Relaxed structures from a DFT study of an O vacancy near the interface of amorphous HfO2 on amorphous In2O3

They can include metastable forms and reference structures, such as a clean host or a free molecule. Learned potentials proposed many of the starting structures, and made any amorphous part.

A reaction's end (HHf40In52O157, charge +1), relaxed in r2SCAN:
250
Lattice="11 0 0 0 11 0 0 0 26.2338" pbc="T T T"
O 7.794 3.712 0.014
O 9.556 7.122 0.224
Hf 7.721 8.123 0.189
O 5.845 9.404 0.294
Hf 5.773 5.371 0.351
O 0.03 4.599 0.465
In 1.901 5.668 0.464
O 4.041 6.334 0.491
In 9.841 0.24 0.617
O 1.082 0.839 0.578
O 7.736 0.912 0.749
O 2.751 3.664 1.007
O 2.768 9.675 1.097
In 4.22 8.225 1.283
In 5.752 0.304 1.405
In 0.796 2.919 1.446
O 3.809 1.248 1.595
O 6.722 7.012 1.616
O 8.71 9.344 1.611
In 10.791 8.27 1.818
O 9.939 1.988 1.887
O 1.613 7.196 2.012
In 7.945 2.828 2.069
O 5.643 4.528 2.153
In 2.156 0.146 2.45
O 6.123 1.967 2.682
In 4.21 3.02 2.718
O 1.069 4.725 2.986
O 0.236 10.148 3.036
O 8.288 4.622 3.212
O 5.715 10.139 3.242
O 1.416 1.94 3.321
O 4.352 7.447 3.291
In 7.579 9.148 3.29
In 6.496 5.929 3.462
In 10.214 5.315 3.652
In 2.448 6.359 3.723
O 10.081 7.442 3.692
In 10.343 1.36 3.897
O 8.315 1.885 4.077
O 3.542 4.475 4.201
O 7.166 7.579 4.489
O 2.742 10.495 4.494
In 6.414 0.872 4.561
O 4.343 1.948 4.667
O 10.475 3.342 4.814
In 1.613 3.563 4.751
In 4.342 9 4.761
In 0.853 9.472 4.942
O 8.032 10.323 4.937
O 2.328 7.962 5.181
In 8.348 3.586 5.409
O 6.459 5.021 5.434
In 8.961 7.526 5.592
O 10.836 0.407 5.689
O 1.318 5.539 5.657
O 9.303 5.507 5.712
In 4.894 3.668 5.769
O 6.758 2.384 6.148
O 5.244 10.651 6.105
In 3.281 0.796 6.171
O 10.467 8.794 6.434
O 1.88 2.488 6.567
O 4.694 7.875 6.571
In 9.114 10.472 6.657
In 2.699 6.715 6.925
In 10.768 5.028 7.122
O 4.212 5.169 7.214
In 6.071 6.304 7.153
O 7.657 7.869 7.204
In 0.162 1.697 7.427
O 4.342 2.332 7.44
O 9.593 3.153 7.429
In 6.135 1.331 7.804
In 5.883 9.268 7.787
O 7.552 10.762 8.067
O 1.551 4.847 8.24
In 3.15 3.665 8.422
O 10.205 6.62 8.42
O 10.306 10.985 8.362
O 7.299 5.134 8.619
O 1.816 7.59 8.554
In 0.214 8.892 8.608
O 4.886 10.853 8.877
O 5.972 7.595 9.092
In 2.769 0.088 9.246
In 8.259 7.113 9.151
In 8.668 3.464 9.361
O 1.091 1.768 9.493
O 6.638 2.373 9.558
H 0.581 0.978 9.773
In 0.844 5.979 9.827
O 9.464 8.854 9.76
O 10.431 4.356 9.95
In 8.654 10.801 10.014
O 4.011 4.103 10.218
In 6.011 4.452 10.197
O 1.383 9.87 10.241
O 9.289 1.784 10.632
In 5.592 0.752 10.741
O 6.669 9.949 10.856
O 3.573 0.982 11.068
In 0.28 2.963 11.215
O 7.897 7.256 11.236
O 3.523 7.401 11.245
In 5.645 7.959 11.152
O 7.805 4.237 11.3
O 0.417 7.185 11.458
O 1.629 4.777 11.558
O 5.701 5.859 11.741
In 1.964 8.636 11.839
In 9.633 8.278 11.884
In 3.629 5.412 12.012
O 8.968 10.31 12.103
In 8.201 2.553 12.429
O 6.59 1.216 12.462
O 1.077 1.764 12.793
In 3.175 2.061 12.806
In 7.657 5.811 12.783
O 10.148 3.747 12.888
In 0.197 5.571 13.035
O 4.365 3.682 13.125
O 5.78 8.641 13.174
In 7.058 10.273 13.167
O 0.177 9.063 13.311
O 9.465 6.808 13.471
O 3.091 9.097 13.524
In 10.172 10.831 13.708
O 9.235 1.639 14.019
O 7.15 3.503 14.146
O 3.964 6.103 14.18
O 1.431 4.161 14.314
O 3.691 0.998 14.512
Hf 0.136 2.706 14.583
O 6.694 6.021 14.602
Hf 4.485 8.136 14.727
O 8.756 9.386 14.665
Hf 5.34 4.333 14.812
O 0.796 6.58 14.791
In 2.215 10.486 14.764
O 6.868 0.381 15.118
O 0.489 0.603 15.156
Hf 10.441 8.037 15.199
Hf 7.913 2.263 15.623
Hf 2.408 5.563 15.557
O 9.64 3.663 15.656
O 1.172 8.948 15.737
O 6.175 8.471 15.811
O 3.545 3.885 15.93
O 3.83 9.804 16.057
Hf 4.896 0.658 16.172
O 5.867 2.645 16.248
O 9.198 6.569 16.288
O 3.328 7.255 16.343
Hf 7.109 6.863 16.456
Hf 8.028 10.11 16.496
O 9.112 0.856 16.567
O 0.871 2.503 16.6
O 5.65 5.388 16.716
O 10.003 9.398 16.899
Hf 9.367 4.765 17.292
Hf 0.067 0.828 17.412
O 1.722 5.108 17.395
Hf 2.249 8.6 17.379
O 8.004 3.259 17.487
O 6.216 10.764 17.469
O 3.613 1.205 17.592
Hf 2.542 3.168 17.654
O 7.8 8.411 17.759
O 1.465 10.467 17.923
Hf 6.207 4.019 18.008
O 0.64 7.536 18.103
O 7.616 5.647 18.241
O 4.375 3.454 18.564
O 10.586 4.494 18.792
Hf 9.902 8.659 18.811
O 8.455 10.427 18.811
O 10.051 1.61 19.042
O 1.473 1.732 18.957
Hf 6.548 9.722 19.126
O 3.168 9.106 19.183
Hf 2.903 0.21 19.371
Hf 1.191 5.871 19.358
O 5.821 7.884 19.35
O 3.13 6.312 19.559
O 2.11 3.941 19.651
O 9.043 7.221 19.889
O 4.951 10.784 19.901
Hf 0.216 2.976 20.141
O 6.111 4.495 20.083
Hf 7.132 6.432 20.196
O 10.473 9.94 20.249
Hf 8.928 0.63 20.435
Hf 4.073 3.706 20.531
Hf 4.014 7.718 20.479
O 7.195 1.83 20.603
O 0.491 7.458 20.623
O 3.645 1.741 20.799
O 7.172 10.271 21.065
O 0.264 4.941 21.194
O 1.91 10.796 21.204
O 8.414 5.162 21.274
O 9.567 2.519 21.358
Hf 5.611 0.815 21.533
O 5.468 6.69 21.468
Hf 0.839 9.133 21.707
Hf 7.44 3.521 21.837
Hf 9.892 6.553 21.823
O 1.073 2.502 22.005
O 3.179 4.747 21.994
O 7.796 7.617 21.99
O 2.78 8.121 22.012
O 5.36 2.879 22.157
O 9.322 0.152 22.385
O 10.016 8.546 22.621
O 4.259 10.942 22.73
Hf 2.462 1.091 22.821
Hf 8.056 9.577 22.882
Hf 1.309 4.466 23.02
O 6.443 4.819 23.183
O 0.689 6.499 23.182
Hf 10.225 1.824 23.297
Hf 6.441 6.841 23.34
O 6.791 0.359 23.54
O 8.196 2.82 23.535
Hf 4.435 4.418 23.623
O 6.167 8.869 23.635
O 0.808 0.634 23.839
O 2.992 2.839 23.823
O 1.168 9.076 23.795
O 9.271 6.284 23.879
O 4.52 6.472 23.883
O 10.759 3.686 24.04
Hf 2.623 7.342 23.957
O 2.498 5.243 24.525
Hf 5.032 10.322 24.526
Hf 10.494 7.886 24.651
O 8.609 9.018 24.785
O 3.147 0.443 24.855
O 3.537 8.915 24.928
O 9.348 1.166 25.036
Hf 7.42 1.798 25.101
In 9.438 4.812 25.384
O 6.895 6.574 25.354
O 5.033 3.842 25.486
Hf 1.78 10.113 25.539
O 5.495 1.097 25.615
O 1.308 7.398 25.59
In 3.566 2.237 25.878
O 10.887 9.5 26.224

A reaction's end (HHf40In52O157, charge +1), relaxed in HSE06:
250
Lattice="11 0 0 0 11 0 0 0 26.2338" pbc="T T T"
O 10.877 9.507 0.018
Hf 7.724 8.113 0.232
O 9.536 7.16 0.284
O 5.793 9.435 0.324
O 0.014 4.552 0.422
Hf 5.643 5.47 0.363
In 1.83 5.664 0.511
O 3.93 6.411 0.515
In 9.841 0.244 0.633
O 1.059 0.865 0.581
O 7.746 0.868 0.752
O 2.732 3.667 1.01
O 2.713 9.711 1.099
In 4.173 8.294 1.304
In 5.746 0.338 1.416
In 0.776 2.914 1.452
O 3.803 1.276 1.619
O 6.632 7.037 1.619
O 8.671 9.336 1.676
O 9.933 1.958 1.929
In 10.753 8.297 1.862
O 1.534 7.196 2.039
In 7.971 2.829 2.06
O 5.601 4.595 2.151
In 2.123 0.17 2.45
O 6.138 2.017 2.648
In 4.214 3.076 2.704
O 1.025 4.731 2.941
O 0.237 10.146 3.067
O 8.31 4.639 3.169
O 1.388 1.949 3.324
O 4.236 7.589 3.299
O 5.7 10.225 3.291
In 6.59 5.917 3.444
In 7.54 9.229 3.353
In 10.212 5.343 3.682
In 2.406 6.423 3.744
O 10.091 7.453 3.748
In 10.332 1.414 3.957
O 8.298 1.938 4.105
O 3.493 4.531 4.192
O 7.201 7.589 4.457
O 2.705 10.539 4.524
In 6.397 0.959 4.571
O 4.378 2.055 4.635
In 1.581 3.61 4.708
O 10.445 3.396 4.806
In 4.282 9.058 4.801
In 0.811 9.498 4.976
O 7.975 10.396 4.994
O 2.281 7.998 5.25
In 8.323 3.609 5.437
O 6.433 5.064 5.419
O 1.247 5.574 5.597
In 8.953 7.535 5.62
O 10.804 0.432 5.726
O 9.261 5.513 5.727
In 4.836 3.768 5.8
In 3.279 0.918 6.063
O 6.721 2.444 6.176
O 5.178 10.776 6.153
O 1.824 2.466 6.446
O 10.419 8.837 6.465
O 4.696 7.992 6.589
In 9.085 10.521 6.691
In 2.628 6.689 6.954
In 10.744 5.014 7.106
In 6.032 6.379 7.136
O 4.201 5.25 7.215
O 7.632 7.875 7.201
O 4.256 2.394 7.418
O 9.625 3.137 7.44
In 0.228 1.695 7.536
H 2.313 10.964 7.549
In 6.041 1.374 7.794
In 5.8 9.354 7.851
O 1.589 4.967 8.147
O 7.49 10.805 8.082
O 10.306 0.009 8.384
O 10.152 6.553 8.436
In 2.982 3.557 8.542
O 1.747 7.638 8.543
O 7.287 5.166 8.612
In 0.217 8.972 8.644
O 4.737 10.956 8.925
In 8.238 7.141 9.126
O 5.952 7.668 9.094
O 1.527 2.059 9.302
In 8.681 3.485 9.356
O 6.622 2.394 9.535
In 2.689 0.266 9.556
O 9.464 8.87 9.748
In 0.804 5.975 9.794
O 10.508 4.263 9.892
In 8.648 10.81 10.029
O 4.032 4.148 10.186
In 6.017 4.473 10.157
O 1.406 9.865 10.295
O 9.306 1.783 10.596
In 5.625 0.812 10.751
O 6.655 9.994 10.813
In 0.367 2.847 11.102
In 5.639 7.979 11.148
O 7.894 7.282 11.21
O 3.654 1.026 11.251
O 7.816 4.242 11.282
O 3.537 7.409 11.26
O 0.412 7.174 11.428
O 1.648 4.789 11.518
O 5.715 5.875 11.704
In 9.638 8.256 11.872
In 1.957 8.59 11.86
In 3.647 5.41 11.974
O 8.962 10.272 12.112
O 6.686 1.224 12.438
In 8.272 2.577 12.418
O 1.119 1.748 12.745
In 7.643 5.834 12.741
O 10.213 3.676 12.82
In 3.17 2.124 12.934
In 0.213 5.512 12.989
O 4.403 3.707 13.116
O 5.777 8.674 13.154
In 7.056 10.286 13.151
O 0.162 9.022 13.307
O 9.477 6.748 13.419
O 3.082 9.085 13.525
In 10.148 10.772 13.737
O 9.259 1.605 14.006
O 7.177 3.465 14.154
O 3.973 6.098 14.168
O 1.474 4.109 14.281
Hf 0.153 2.667 14.541
O 3.685 0.987 14.569
O 6.711 5.989 14.576
Hf 4.487 8.116 14.717
O 8.771 9.334 14.674
Hf 5.38 4.319 14.808
O 0.797 6.522 14.75
In 2.229 10.455 14.78
O 6.889 0.342 15.117
O 0.508 0.573 15.115
Hf 10.454 7.985 15.183
Hf 2.423 5.534 15.532
Hf 7.934 2.221 15.608
O 9.674 3.615 15.644
O 1.172 8.909 15.732
O 6.177 8.42 15.791
O 3.573 3.872 15.919
O 3.839 9.775 16.06
Hf 4.916 0.631 16.195
O 5.89 2.607 16.251
O 9.202 6.517 16.269
O 3.323 7.235 16.323
Hf 7.126 6.83 16.447
Hf 8.05 10.064 16.502
O 9.143 0.807 16.555
O 0.914 2.463 16.57
O 5.686 5.351 16.702
O 9.998 9.311 16.905
Hf 9.383 4.722 17.276
Hf 0.094 0.821 17.407
O 1.744 5.08 17.38
Hf 2.257 8.575 17.377
O 8.022 3.227 17.467
O 6.241 10.725 17.472
O 3.642 1.176 17.616
Hf 2.565 3.151 17.644
O 7.781 8.371 17.759
O 1.476 10.446 17.912
Hf 6.23 3.987 18.005
O 0.657 7.505 18.109
O 7.632 5.61 18.242
O 4.393 3.44 18.562
O 10.605 4.461 18.774
Hf 9.919 8.621 18.833
O 8.473 10.378 18.815
O 1.491 1.714 18.942
O 10.074 1.573 19.038
Hf 6.561 9.685 19.131
O 3.173 9.082 19.182
Hf 2.914 0.181 19.38
Hf 1.2 5.844 19.352
O 5.823 7.858 19.384
O 2.128 3.918 19.641
O 3.124 6.311 19.567
O 9.022 7.209 19.91
O 4.965 10.743 19.917
Hf 0.233 2.949 20.136
O 6.123 4.465 20.083
Hf 7.129 6.401 20.216
O 10.485 9.916 20.26
Hf 8.948 0.592 20.437
Hf 4.086 3.672 20.531
Hf 4.01 7.702 20.499
O 7.212 1.8 20.623
O 0.463 7.442 20.617
O 3.66 1.708 20.8
O 7.19 10.242 21.065
O 0.273 4.915 21.177
O 1.919 10.763 21.216
O 8.417 5.134 21.291
O 9.599 2.465 21.352
Hf 5.633 0.778 21.544
O 5.459 6.665 21.488
Hf 0.835 9.104 21.728
Hf 9.892 6.531 21.838
Hf 7.432 3.498 21.852
O 1.097 2.478 21.997
O 3.194 4.714 21.989
O 7.791 7.577 22.024
O 2.764 8.097 22.029
O 5.369 2.853 22.153
O 9.327 0.113 22.389
O 10.005 8.511 22.641
O 4.265 10.937 22.746
Hf 2.487 1.083 22.815
Hf 8.046 9.551 22.897
Hf 1.321 4.45 23.005
O 6.436 4.801 23.193
O 0.694 6.476 23.157
Hf 10.239 1.779 23.289
Hf 6.42 6.827 23.365
O 6.788 0.325 23.54
O 8.213 2.782 23.529
Hf 4.426 4.403 23.634
O 6.147 8.855 23.64
O 0.836 0.602 23.836
O 3.007 2.825 23.83
O 1.137 9.042 23.823
O 9.295 6.246 23.923
O 4.51 6.454 23.926
O 10.772 3.642 24.005
Hf 2.594 7.322 23.988
O 2.488 5.225 24.512
Hf 5.022 10.314 24.549
Hf 10.469 7.865 24.685
O 8.58 8.987 24.802
O 3.159 0.456 24.876
O 3.497 8.928 24.936
O 9.371 1.123 25.03
Hf 7.447 1.762 25.113
In 9.443 4.708 25.33
O 6.869 6.576 25.381
O 5.008 3.881 25.518
Hf 1.752 10.15 25.523
O 5.506 1.108 25.618
O 1.261 7.339 25.594
In 3.575 2.249 25.893
O 7.873 3.601 26.225

A reaction's end (HHf40In52O157, charge +1), relaxed in HSE06:
250
Lattice="11 0 0 0 11 0 0 0 26.2338" pbc="T T T"
Hf 7.705 8.114 0.22
O 9.546 7.149 0.261
O 5.791 9.404 0.3
O 0.03 4.559 0.408
Hf 5.71 5.42 0.356
In 1.87 5.64 0.427
O 3.987 6.367 0.461
In 9.818 0.225 0.614
O 1.028 0.853 0.563
O 7.719 0.863 0.723
O 2.723 3.655 0.999
O 2.713 9.69 1.057
In 4.146 8.248 1.263
In 5.722 0.314 1.393
In 0.762 2.914 1.439
O 3.764 1.244 1.591
O 6.673 6.987 1.582
O 8.672 9.334 1.636
In 10.8 8.24 1.762
O 9.874 2.001 1.853
In 7.906 2.899 2.048
O 1.607 7.153 1.967
O 5.584 4.579 2.164
In 2.089 0.128 2.432
O 6.094 2.01 2.599
In 4.179 3.046 2.68
O 0.242 10.048 2.912
O 1.015 4.716 2.991
O 8.297 4.709 3.15
O 1.329 1.916 3.304
O 4.31 7.494 3.255
In 7.582 9.293 3.341
O 5.707 10.215 3.27
In 6.536 5.961 3.443
In 10.206 5.363 3.728
In 2.449 6.306 3.656
O 10.252 7.525 3.813
In 10.22 1.468 3.85
O 8.213 1.991 4.065
O 3.439 4.45 4.219
O 7.244 7.631 4.413
In 6.349 0.955 4.536
O 2.649 10.396 4.478
O 4.316 1.997 4.589
O 10.373 3.386 4.759
In 1.506 3.516 4.769
In 4.263 8.973 4.765
In 0.716 9.205 4.783
O 8.013 10.461 4.983
O 2.281 7.822 5.161
O 6.392 5.072 5.404
O 10.813 0.285 5.454
In 8.263 3.633 5.451
In 8.921 7.572 5.638
O 1.188 5.43 5.693
O 9.245 5.556 5.727
In 4.808 3.73 5.774
H 0.498 0.9 5.851
In 3.229 0.832 5.975
O 6.621 2.44 6.139
O 5.132 10.728 6.131
O 1.478 2.034 6.393
O 10.392 8.854 6.486
O 4.668 7.927 6.574
In 9.109 10.597 6.699
In 2.598 6.613 6.924
In 10.676 4.974 7.147
In 6.01 6.335 7.161
O 7.6 7.84 7.229
O 4.107 2.349 7.338
O 9.407 3.155 7.336
O 4.189 5.184 7.261
In 5.954 1.347 7.747
In 5.786 9.314 7.819
In 0.176 2.039 8.121
O 7.466 10.799 8.062
O 1.605 4.904 8.205
O 10.364 0.125 8.325
O 1.651 7.617 8.469
In 3.123 3.617 8.63
O 7.236 5.173 8.621
In 0.299 9.151 8.631
O 10.062 6.236 8.688
O 4.727 10.934 8.906
O 5.917 7.667 9.128
In 8.218 7.134 9.152
In 8.58 3.412 9.32
O 1.82 2.052 9.498
O 6.475 2.451 9.476
O 10.658 3.628 9.547
In 2.783 0.203 9.699
O 9.514 8.865 9.703
In 0.881 6.048 9.782
In 8.565 10.728 10.03
In 6.033 4.537 10.211
O 4.062 4.157 10.326
O 1.408 9.856 10.369
O 9.037 1.681 10.557
In 5.692 0.86 10.732
O 6.628 9.995 10.843
In 0.593 2.921 11.221
O 7.892 7.309 11.229
In 5.617 7.999 11.175
O 7.88 4.273 11.257
O 3.501 7.397 11.283
O 3.766 0.849 11.405
O 1.61 4.829 11.487
O 0.406 7.157 11.464
O 5.729 5.906 11.773
In 9.646 8.255 11.876
In 1.939 8.583 11.948
In 3.65 5.431 12.048
O 8.93 10.236 12.153
In 8.287 2.568 12.39
O 6.648 1.262 12.488
O 1.235 1.757 12.828
O 10.257 3.667 12.754
In 7.651 5.851 12.773
In 3.307 2.067 12.974
In 0.19 5.537 13.036
O 4.414 3.728 13.161
O 5.775 8.675 13.188
In 7.016 10.312 13.16
O 0.161 9.023 13.337
O 9.471 6.752 13.444
O 3.093 9.089 13.58
In 10.119 10.761 13.768
O 9.29 1.63 13.994
O 7.204 3.515 14.138
O 3.98 6.112 14.19
O 1.451 4.155 14.285
O 3.713 0.976 14.638
Hf 0.184 2.659 14.563
O 6.721 6.023 14.614
O 8.798 9.32 14.742
Hf 5.4 4.347 14.839
O 0.816 6.561 14.763
Hf 4.501 8.129 14.763
In 2.241 10.471 14.822
O 6.913 0.357 15.133
O 0.499 0.559 15.129
Hf 10.477 8.012 15.232
Hf 7.949 2.251 15.588
O 9.697 3.647 15.619
Hf 2.424 5.545 15.55
O 6.182 8.442 15.84
O 1.196 8.92 15.76
O 3.574 3.885 15.927
O 3.851 9.779 16.108
Hf 4.942 0.639 16.237
O 5.906 2.631 16.242
O 9.231 6.548 16.294
O 3.338 7.231 16.35
Hf 7.144 6.856 16.475
Hf 8.077 10.104 16.536
O 9.15 0.854 16.551
O 0.928 2.448 16.564
O 5.693 5.372 16.728
O 10.058 9.428 16.959
Hf 9.404 4.737 17.266
Hf 0.094 0.793 17.415
O 8.038 3.25 17.444
O 1.724 5.077 17.378
Hf 2.281 8.577 17.402
O 6.265 10.74 17.495
O 3.665 1.2 17.641
Hf 2.569 3.152 17.65
O 7.841 8.392 17.767
O 1.517 10.455 17.919
Hf 6.248 3.999 18.014
O 0.652 7.509 18.092
O 7.653 5.618 18.246
O 4.401 3.466 18.557
O 10.605 4.462 18.774
Hf 9.937 8.633 18.846
O 8.47 10.407 18.827
O 1.492 1.718 18.941
O 10.079 1.576 19.038
Hf 6.571 9.691 19.148
O 3.191 9.095 19.197
Hf 1.196 5.848 19.346
Hf 2.926 0.192 19.387
O 5.838 7.856 19.356
O 3.118 6.33 19.532
O 2.133 3.925 19.636
O 9.026 7.219 19.913
O 4.977 10.753 19.92
Hf 0.234 2.952 20.131
O 6.137 4.466 20.083
Hf 7.141 6.406 20.213
O 10.492 9.936 20.259
Hf 8.946 0.611 20.441
Hf 4.094 3.678 20.527
Hf 4.02 7.698 20.484
O 7.211 1.812 20.618
O 0.46 7.457 20.591
O 3.663 1.719 20.796
O 7.192 10.252 21.069
O 0.277 4.923 21.165
O 1.92 10.776 21.209
O 8.426 5.138 21.284
O 9.595 2.48 21.351
O 5.467 6.665 21.463
Hf 5.637 0.788 21.551
Hf 0.841 9.114 21.711
Hf 7.436 3.508 21.849
Hf 9.895 6.536 21.828
O 1.095 2.488 21.988
O 3.195 4.723 21.976
O 7.79 7.582 22.015
O 2.767 8.103 21.999
O 5.37 2.86 22.153
O 9.323 0.124 22.389
O 10.007 8.521 22.622
O 4.259 10.942 22.732
Hf 2.48 1.089 22.809
Hf 8.048 9.556 22.89
Hf 1.319 4.449 22.99
O 0.704 6.485 23.13
O 6.433 4.812 23.178
Hf 10.228 1.793 23.293
Hf 6.412 6.838 23.351
O 6.783 0.34 23.53
O 8.206 2.796 23.531
Hf 4.428 4.407 23.625
O 6.139 8.867 23.61
O 0.823 0.614 23.824
O 2.995 2.834 23.817
O 1.147 9.053 23.789
O 9.307 6.25 23.904
O 4.498 6.462 23.876
O 10.768 3.659 23.999
Hf 2.595 7.332 23.953
O 2.488 5.229 24.499
Hf 5.012 10.308 24.532
Hf 10.47 7.877 24.655
O 3.145 0.457 24.848
O 8.569 8.976 24.782
O 3.497 8.926 24.905
O 9.352 1.141 25.025
Hf 7.423 1.769 25.107
In 9.442 4.735 25.338
O 6.874 6.574 25.349
O 5.01 3.857 25.495
Hf 1.741 10.152 25.502
O 5.485 1.095 25.602
O 1.264 7.349 25.564
In 3.568 2.238 25.878
O 7.816 3.662 26.218
O 10.859 9.503 26.175
